Relaxed point defects in Ba2GaNbO6 (Fm-3m)

Each is one defect in a periodic cell, named by the atoms that it adds and removes. Nearby atoms may have rearranged, and its site needn't be the most stable one. Unless it was free, the lattice is the bulk crystal's, which may come from another functional.

K in place of one Ba atom (Ba11Ga6KNb6O36, charge +1), loosely relaxed in r2SCAN:
60
Lattice="8.0641 -4.0321 4.0321 8.0641 4.0321 -4.0321 4.0321 8.0641 4.0321" pbc="T T T"
O 8.063 4.019 -2.058
Ba 10.08 2.014 -2.011
K 10.018 6.106 -1.883
Ga 8.118 0.02 -0.016
Ga 15.986 0.028 0.007
O 6.12 0.058 -0.032
O 8.082 2.017 -0.028
O 12.097 1.996 0.034
O 5.982 3.94 -0.009
Nb 8.088 4.033 -0.041
O 10.082 4.012 -0.024
Ga 12.125 4.015 -0.039
O 14.128 4.024 0.009
O 8.015 6.032 0.009
O 12.12 6.048 -0.022
Nb 12.106 8.035 -0.042
Ga 8.078 8.054 -0.009
O 10.108 8.113 0.012
O 12.2 10.148 -0.023
O 2.333 0.549 0.067
O 3.418 1.655 0.087
Ba 10.131 5.999 1.908
O 4.156 -0.144 1.99
O 8.068 -0.004 2.007
Ba 6.062 2 2.034
Ba 10.072 2.026 2.01
Ba 14.116 2.037 2.022
O 4.045 4.038 1.968
O 8.075 4.01 1.983
O 12.097 4.049 2.016
O 16.122 4.045 2.021
Ba 6.054 6.03 1.972
Ba 14.132 6.036 1.986
O 8.123 8.002 2.043
O 12.12 8.07 1.98
O 16.125 8.058 2.027
Ba 10.103 10.075 1.978
Ba 6.1 -2.061 2.073
O 12.084 -0.059 2.064
O 8.031 -2.034 4.026
O 10.092 0.044 4.016
Ga 12.059 0.166 4.03
O 8.06 2.003 4.018
O 12.101 2.072 4.032
O 6.057 4.017 4.002
Ga 8.065 3.958 4.015
O 10.082 4.05 4.047
Nb 12.101 4.073 4.016
O 14.108 4.052 4.037
O 8.024 5.959 4.006
O 12.069 6.075 4.007
Nb 8.28 7.838 4.033
O 18.108 8.048 4.038
O 14.113 8.08 4.013
Nb 16.104 8.057 4.031
Nb 8.104 -0.042 4.06
O 16.124 6.043 4.05
Ba 10.066 1.999 6.047
Ba 14.087 6.075 5.976
O 12.151 4.049 6.087
